Crystal record: Fr2KYBr6 (Fm-3m)

The starting structure is a guess, made by putting other elements into another crystal's structure, with its cell estimated from like compounds, by learned potentials and a fit to DFT's volumes.

The geometry is from HSE06 (VASP, 450 eV cutoff) under symmetry constraints. Values from r2SCAN (VASP) and the machine-learned potential PET-MAD-S 1.6+D3(BJ) follow a separate relaxation.

Computing times, on virtual CPUs of a shared Intel Xeon server
Method | k-points | One run
HSE06 (VASP) | 2×2×2 | 7.4 min on 4 CPUs
r2SCAN (VASP) | 4×4×4 | 4 min on 2 CPUs
PET-MAD-S 1.6+D3(BJ) | n/a | under 1 s on 1 CPU
One run is the wall time to compute the 10-atom cell from scratch, at fixed geometry with those k-points, plus any analysis of its bands, orbitals and charges, which differs between methods. Semilocal runs correct the energies, forces and stresses of HSE06 (VASP) for a coarse k-mesh, and a single run's time leaves them out.

The formation energy's elemental references include the Br2 molecule. The HSE06 k-mesh is coarse, which can put its gap about 0.1 eV off.

Property | Method and value
Band gap (eV) | HSE06 gives 5.28, r2SCAN gives 4.86
Formation energy (eV/atom) | HSE06 gives −2.073, r2SCAN gives −2.228, PET-MAD-S 1.6+D3(BJ) gives −2.275
Volume per atom (Å³) | HSE06 gives 41.98, r2SCAN gives 41.02, PET-MAD-S 1.6+D3(BJ) gives 40.45
Bulk modulus (GPa) | PET-MAD-S 1.6+D3(BJ) gives 14

In HSE06 the gap is direct; the valence edge is mainly Br p; the conduction edge is mainly Br s and Fr s.

At 0 K, PBEsol in the program VASP finds it unstable, with imaginary vibration at the zone centre (down to 27i cm⁻¹).

The crystal is cubic (Fm-3m). Its primitive cell in POSCAR format:
Fr2KYBr6
1.0
0 5.9429 5.9429
5.9429 0 5.9429
5.9429 5.9429 0
K Br Y Fr
1 6 1 2
Direct
0 0 0
0.7339 0.2661 0.2661
0.2661 0.7339 0.7339
0.2661 0.7339 0.2661
0.7339 0.2661 0.7339
0.2661 0.2661 0.7339
0.7339 0.7339 0.2661
0.5 0.5 0.5
0.25 0.25 0.25
0.75 0.75 0.75